Relaxed structures: Fd-3m ZnGa2O4(100) on P42/ncm AuI(001)

1 cell of ZnGa2O4(100) on 2 of AuI(001), with [01-1] along [110]; the film is strained by +2.8% and +2.8% in the plane and −3.3% along its normal. The learned potential PET-MAD placed the film on the substrate, for up to three pairs of terminations. DFT then relaxed up to 6 Å on each side of the interface, with the rest of the substrate held and the rest of the film rigid, and the same atoms of each slab alone.

The interface (12 Au, 18 Ga, 12 I, 36 O and 9 Zn atoms), relaxed in r2SCAN+rVV10:
87
Lattice="4.2777 4.2777 0 -4.2777 4.2777 0 0 0 53.76" pbc="T T F"
I 0 2.143 7.371
I 0 6.42 7.371
Au 1.066 1.072 9.535
Au -1.066 3.21 9.537
Au 1.066 5.349 9.535
Au -1.066 7.488 9.537
I -2.139 4.278 11.696
I 2.139 4.278 11.696
I 0 2.139 14.404
I 0 6.417 14.404
Au -1.069 1.069 16.55
Au -3.208 3.208 16.55
Au 1.069 3.208 16.55
Au -1.069 5.347 16.55
I -2.139 4.278 18.696
I 2.139 4.278 18.696
I 0.027 6.384 21.44
I -0.032 2.14 21.508
Au 1.013 1.036 23.645
Au 1.054 5.321 23.622
Au -1.031 7.42 23.606
Au -1.098 3.18 23.684
I 2.02 4.066 25.722
I -2.18 4.286 25.806
O -0.052 2.049 27.668
Ga -1.737 1.804 28.043
O 0.782 5.946 27.997
Zn 0.97 2.602 29.124
Ga 0.302 6.238 29.788
O -3.741 3.9 29.946
O -1.805 2.073 29.978
O 0.118 4.139 30.048
O -1.74 6.054 29.956
Ga -1.877 4.015 30.183
Zn -0.636 0.802 30.986
O 0.219 6.103 31.849
O 0.502 2.072 32.033
O 2.381 3.97 32.024
Ga 0.365 4.116 31.98
O -1.67 4.233 32.046
Ga -1.76 6.248 31.982
Zn -2.894 2.981 32.987
O 0.479 3.979 33.931
O -1.89 6.358 33.929
O -1.659 1.841 34.042
Ga 0.364 1.959 33.987
Ga 2.503 4.099 33.987
O -4.027 4.219 34.044
Zn -0.706 5.169 34.992
O 0.245 1.844 35.942
O 2.624 4.214 35.943
Ga -1.774 1.959 35.997
Ga -3.912 4.098 35.998
O -1.893 3.984 36.055
O 0.485 6.352 36.054
Zn 1.433 3.03 37.003
O -1.89 2.08 37.952
O -3.798 3.979 37.953
Ga -1.775 4.099 38.01
Ga 0.364 6.237 38.009
O 0.251 4.219 38.067
O -1.659 6.118 38.065
Zn -0.706 0.891 39.014
Ga 0.366 4.098 40.021
O -1.653 4.214 39.965
O 0.245 6.122 39.964
Ga -1.774 6.237 40.02
O 0.485 2.075 40.077
O 2.384 3.984 40.077
Zn -2.895 3.08 41.019
O -1.632 1.864 41.961
Ga 0.383 1.941 42.03
O 0.479 3.956 41.972
Ga 2.526 4.102 42.023
O -1.903 6.359 41.981
O -4.044 4.246 42.155
Zn -0.803 5.081 43.008
Ga -1.847 2.071 43.825
O 2.554 4.348 43.956
O 0.484 6.264 43.987
O 0.188 1.923 44.068
O -1.986 3.933 44.079
Ga -3.932 4.141 44.233
Zn 1.058 3.461 44.921
Ga 0.213 6.152 45.905
O -0.003 7.885 46.02
O 0.509 4.511 46.359

The strained slab of Fd-3m ZnGa2O4(100) alone (18 Ga, 36 O and 9 Zn atoms), relaxed in r2SCAN+rVV10:
63
Lattice="4.2777 4.2777 0 -4.2777 4.2777 0 0 0 32" pbc="T T F"
O -0.049 2.057 6.656
O 0.841 5.903 6.984
Ga -1.702 1.81 7.09
Zn 0.99 2.615 8.097
Ga 0.317 6.216 8.773
O -3.737 3.882 8.938
O -1.732 6.051 8.946
O -1.795 2.074 9.01
O 0.124 4.137 9.045
Ga -1.876 4.017 9.184
Zn -0.618 0.79 9.991
O 0.224 6.096 10.848
O 0.512 2.068 11.033
O 2.388 3.965 11.024
Ga 0.37 4.112 10.978
O -1.667 4.233 11.045
Ga -1.75 6.247 10.979
Zn -2.888 2.974 11.982
O 0.485 3.973 12.93
O -1.884 6.352 12.928
O -1.653 1.835 13.041
Ga 0.37 1.954 12.986
Ga 2.509 4.093 12.986
O -4.021 4.214 13.043
Zn -0.699 5.163 13.991
O 0.251 1.839 14.941
O 2.63 4.209 14.942
Ga -1.768 1.954 14.996
Ga -3.906 4.092 14.998
O -1.887 3.978 15.054
O 0.491 6.347 15.053
Zn 1.439 3.024 16.002
O -1.884 2.074 16.951
O -3.792 3.973 16.952
Ga -1.769 4.093 17.009
Ga 0.37 6.232 17.008
O 0.257 4.214 17.066
O -1.653 6.113 17.064
Zn -0.699 0.885 18.013
Ga 0.372 4.092 19.02
O -1.647 4.209 18.964
O 0.251 6.116 18.963
Ga -1.768 6.232 19.019
O 0.491 2.069 19.076
O 2.39 3.978 19.076
Zn -2.889 3.075 20.018
O -1.626 1.858 20.96
Ga 0.389 1.935 21.029
O 0.485 3.951 20.971
Ga 2.532 4.096 21.023
O -1.897 6.353 20.98
O -4.038 4.24 21.154
Zn -0.797 5.075 22.007
Ga -1.841 2.065 22.824
O 2.56 4.343 22.954
O 0.49 6.259 22.986
O 0.194 1.917 23.067
O -1.98 3.928 23.078
Ga -3.925 4.135 23.232
Zn 1.064 3.456 23.92
Ga 0.219 6.146 24.904
O 0.003 7.879 25.019
O 0.515 4.505 25.358

The interface (12 Au, 18 Ga, 12 I, 36 O and 9 Zn atoms), relaxed in r2SCAN+rVV10:
87
Lattice="4.2777 4.2777 0 -4.2777 4.2777 0 0 0 53.76" pbc="T T F"
I 0 2.143 7.2
I 0 6.42 7.2
Au 1.066 1.072 9.364
Au -1.066 3.21 9.366
Au 1.066 5.349 9.364
Au -1.066 7.488 9.366
I -2.139 4.278 11.526
I 2.139 4.278 11.526
I 0 2.139 14.233
I 0 6.417 14.233
Au -1.069 1.069 16.379
Au -3.208 3.208 16.379
Au 1.069 3.208 16.379
Au -1.069 5.347 16.379
I -2.139 4.278 18.525
I 2.139 4.278 18.525
I -0.025 6.412 21.111
I -0.021 2.13 21.418
Au 0.996 5.363 23.294
Au -1.062 7.439 23.301
Au -1.136 3.223 23.535
Au -3.216 5.285 23.538
I 2.093 4.259 25.374
I -2.156 4.272 25.757
O 3.315 3.458 28.004
O 0.655 4.865 28.092
Ga 0.095 6.447 28.364
Zn 1.895 3.936 29.117
O 0.955 7.22 30.06
O 0.674 2.701 30.24
O -1.556 4.826 30.172
Ga -1.334 2.925 30.306
Ga -3.466 4.942 30.288
O 3.104 5.19 30.277
Zn -0.314 6 31.206
O 0.674 0.824 32.215
O -1.203 2.746 32.223
Ga 0.822 2.846 32.215
Ga 2.939 5.005 32.223
O 2.83 2.971 32.263
O 0.925 4.871 32.267
Zn -2.404 3.927 33.259
O 0.922 2.973 34.173
O 2.831 4.872 34.175
Ga 0.807 4.992 34.232
Ga -1.332 7.13 34.231
O -1.218 5.112 34.288
O 0.691 7.011 34.287
Zn -0.262 1.784 35.236
Ga -1.333 4.991 36.243
O 0.686 5.107 36.187
O -1.212 7.015 36.186
Ga 0.806 7.13 36.242
O -1.452 2.968 36.299
O -3.352 4.877 36.299
Zn 1.878 3.923 37.247
O -1.447 4.872 38.197
O 0.922 7.251 38.196
O 0.691 2.734 38.309
Ga -1.332 2.852 38.253
Ga -3.47 4.992 38.254
O 3.059 5.112 38.311
Zn -0.262 6.062 39.258
O 0.686 0.829 40.209
O -1.212 2.737 40.208
Ga 0.806 2.852 40.264
O 2.825 2.968 40.321
O 0.926 4.877 40.322
Ga 2.945 4.991 40.265
Zn -2.403 3.92 41.222
O 0.926 2.969 42.23
O 2.829 4.87 42.232
Ga 0.804 4.994 42.272
O -1.216 5.105 42.273
O 0.689 7.012 42.274
Ga -1.334 7.13 42.279
Zn -0.214 1.734 43.277
Ga -1.373 4.961 44.194
O 0.625 5.171 44.225
Ga 0.837 7.168 44.193
O -1.185 6.982 44.257
O -1.454 2.973 44.439
O -3.289 4.805 44.351
Zn 1.865 3.931 45.378
Ga -0.577 2.092 46.137
O 0.727 3.08 46.553
O 2.694 5.08 46.557

The strained slab of Fd-3m ZnGa2O4(100) alone (18 Ga, 36 O and 9 Zn atoms), relaxed in r2SCAN+rVV10:
63
Lattice="4.2777 4.2777 0 -4.2777 4.2777 0 0 0 32" pbc="T T F"
O 1.433 5.411 6.721
O -1.479 6.936 6.819
Ga 0.097 6.388 7.132
Zn 1.897 3.953 7.785
O 0.881 7.283 8.812
O -1.507 4.769 8.913
O 0.644 2.728 8.969
Ga -1.395 2.855 9.023
Ga -3.408 4.998 9.046
O 3.134 5.15 9.011
Zn -0.338 6.015 9.952
Ga 0.786 2.877 10.944
O 0.689 0.85 10.962
O -1.235 2.723 10.951
O 2.81 2.975 11.006
O 0.913 4.882 11.003
Ga 2.947 4.987 10.956
Zn -2.409 3.923 11.992
O 0.909 2.977 12.909
O 2.818 4.876 12.911
Ga 0.794 4.996 12.967
O -1.232 5.117 13.024
O 0.678 7.016 13.023
Ga -1.345 7.135 12.967
Zn -0.275 1.788 13.972
O 0.673 5.112 14.923
O -1.225 7.019 14.921
O -1.466 2.972 15.034
O -3.365 4.881 15.035
Ga -1.346 4.995 14.979
Ga 0.793 7.135 14.977
Zn 1.864 3.927 15.983
O -1.46 4.876 16.933
O 0.909 7.255 16.932
O 0.678 2.738 17.045
Ga -1.345 2.857 16.989
Ga -3.484 4.996 16.99
O 3.046 5.117 17.047
Zn -0.275 6.066 17.994
O 0.673 0.834 18.945
O -1.226 2.742 18.944
Ga 0.793 2.857 19
Ga 2.931 4.995 19.001
O 2.812 2.972 19.057
O 0.913 4.881 19.057
Zn -2.416 3.925 19.958
O 0.913 2.974 20.966
O 2.816 4.875 20.968
Ga 0.79 4.998 21.008
O -1.23 5.11 21.009
O 0.676 7.016 21.01
Ga -1.347 7.134 21.015
Zn -0.228 1.738 22.013
Ga -1.386 4.965 22.93
Ga 0.824 7.173 22.929
O 0.612 5.176 22.961
O -1.198 6.987 22.993
O -3.302 4.81 23.087
O -1.468 2.977 23.175
Zn 1.852 3.936 24.114
Ga -0.591 2.096 24.873
O 0.713 3.085 25.289
O 2.681 5.085 25.293
